Relaxed structures: NiAl(110) on HfN(001) (rock salt structure)

The metal film is strained to fit the substrate, and the learned potential PET-MAD placed it. DFT then relaxed the substrate's upper half and the film's two nearest planes, with the rest of the film rigid.

The substrate's slab alone (36 Hf and 36 N atoms), relaxed in r2SCAN+rVV10:
72
Lattice="3.1926 6.3852 0 -12.7705 3.1926 0 0 0 26.7602" pbc="T T F"
N -4.789 1.596 5.5
N -1.596 1.596 5.5
N -11.174 4.788 5.5
N -7.981 4.788 5.5
N -4.789 4.788 5.5
N -1.596 4.788 5.5
N 1.596 4.788 5.5
N -7.981 7.981 5.5
N -4.789 7.981 5.5
Hf 0 0 5.663
Hf -9.578 3.192 5.663
Hf -6.385 3.192 5.663
Hf -3.192 3.192 5.663
Hf 0 3.192 5.663
Hf -9.578 6.385 5.663
Hf -6.385 6.385 5.663
Hf -3.192 6.385 5.663
Hf 0 6.385 5.663
N 0 0 7.816
Hf -4.789 1.596 7.816
Hf -1.596 1.596 7.816
N -9.578 3.193 7.816
N -6.385 3.193 7.816
N -3.193 3.193 7.816
N 0 3.193 7.816
Hf -11.174 4.789 7.816
Hf -7.982 4.789 7.816
Hf -4.789 4.789 7.816
Hf -1.596 4.789 7.816
Hf 1.596 4.789 7.816
N -9.578 6.385 7.816
N -6.385 6.385 7.816
N -3.193 6.385 7.816
N 0 6.385 7.816
Hf -7.982 7.981 7.816
Hf -4.789 7.981 7.816
Hf 0 0 10.06
N -4.789 1.596 10.101
N -1.596 1.596 10.101
Hf -9.578 3.192 10.06
Hf -6.385 3.192 10.06
Hf -3.193 3.193 10.06
Hf 0 3.193 10.06
N -11.174 4.789 10.101
N -7.982 4.789 10.101
N -4.789 4.789 10.101
N -1.596 4.789 10.101
N 1.596 4.789 10.101
Hf -9.578 6.385 10.06
Hf -6.385 6.385 10.06
Hf -3.193 6.385 10.06
Hf 0 6.385 10.06
N -7.982 7.981 10.101
N -4.789 7.981 10.101
Hf -4.789 1.596 12.24
Hf -1.596 1.596 12.24
Hf -11.174 4.788 12.24
Hf -7.981 4.788 12.24
Hf -4.789 4.789 12.24
Hf -1.596 4.789 12.24
Hf 1.597 4.788 12.24
Hf -7.981 7.981 12.24
Hf -4.789 7.981 12.24
N 0 0 12.391
N -9.578 3.192 12.391
N -6.385 3.192 12.391
N -3.192 3.192 12.391
N 0 3.192 12.391
N -9.578 6.385 12.391
N -6.385 6.385 12.391
N -3.192 6.385 12.391
N 0 6.385 12.391

The strained film alone (32 Al and 32 Ni atoms), relaxed in r2SCAN+rVV10:
64
Lattice="3.1926 6.3852 0 -12.7705 3.1926 0 0 0 26.7602" pbc="T T F"
Al -3.523 2.663 14.584
Al 0.468 3.461 14.584
Al -11.904 3.86 14.584
Al -7.913 4.658 14.584
Al -3.922 5.456 14.584
Al 0.069 6.254 14.584
Al -8.312 7.452 14.584
Al -4.321 8.25 14.584
Ni -1.328 1.665 14.775
Ni -9.709 2.862 14.775
Ni -5.718 3.66 14.775
Ni -1.727 4.458 14.775
Ni 2.264 5.257 14.775
Ni -10.108 5.656 14.775
Ni -6.117 6.454 14.775
Ni -2.126 7.252 14.775
Ni -3.324 1.266 16.716
Ni 0.667 2.064 16.716
Al -5.519 2.264 16.695
Al -1.528 3.062 16.695
Ni -7.714 3.261 16.716
Ni -3.723 4.059 16.716
Al -9.909 4.259 16.695
Ni 0.267 4.858 16.716
Al -5.918 5.057 16.695
Al -1.927 5.855 16.695
Ni -8.113 6.055 16.716
Al 2.063 6.653 16.695
Ni -4.122 6.853 16.716
Al -10.308 7.053 16.695
Al -6.317 7.851 16.695
Ni -8.512 8.848 16.716
Ni -1.329 1.665 18.726
Al -3.524 2.663 18.726
Ni -9.71 2.862 18.726
Al 0.467 3.461 18.726
Ni -5.719 3.66 18.726
Al -11.905 3.86 18.726
Ni -1.728 4.459 18.726
Al -7.914 4.658 18.726
Ni 2.263 5.257 18.726
Al -3.923 5.456 18.726
Ni -10.109 5.656 18.726
Al 0.068 6.254 18.726
Ni -6.118 6.454 18.726
Ni -2.127 7.252 18.726
Al -8.313 7.452 18.726
Al -4.322 8.25 18.726
Ni -3.325 1.266 20.747
Ni 0.666 2.064 20.747
Al -5.519 2.264 20.747
Al -1.529 3.062 20.747
Ni -7.714 3.261 20.747
Ni -3.724 4.06 20.747
Al -9.909 4.259 20.747
Ni 0.267 4.858 20.747
Al -5.918 5.057 20.747
Al -1.928 5.855 20.747
Ni -8.113 6.055 20.747
Al 2.063 6.654 20.747
Ni -4.123 6.853 20.747
Al -10.308 7.053 20.747
Al -6.317 7.851 20.747
Ni -8.513 8.848 20.747
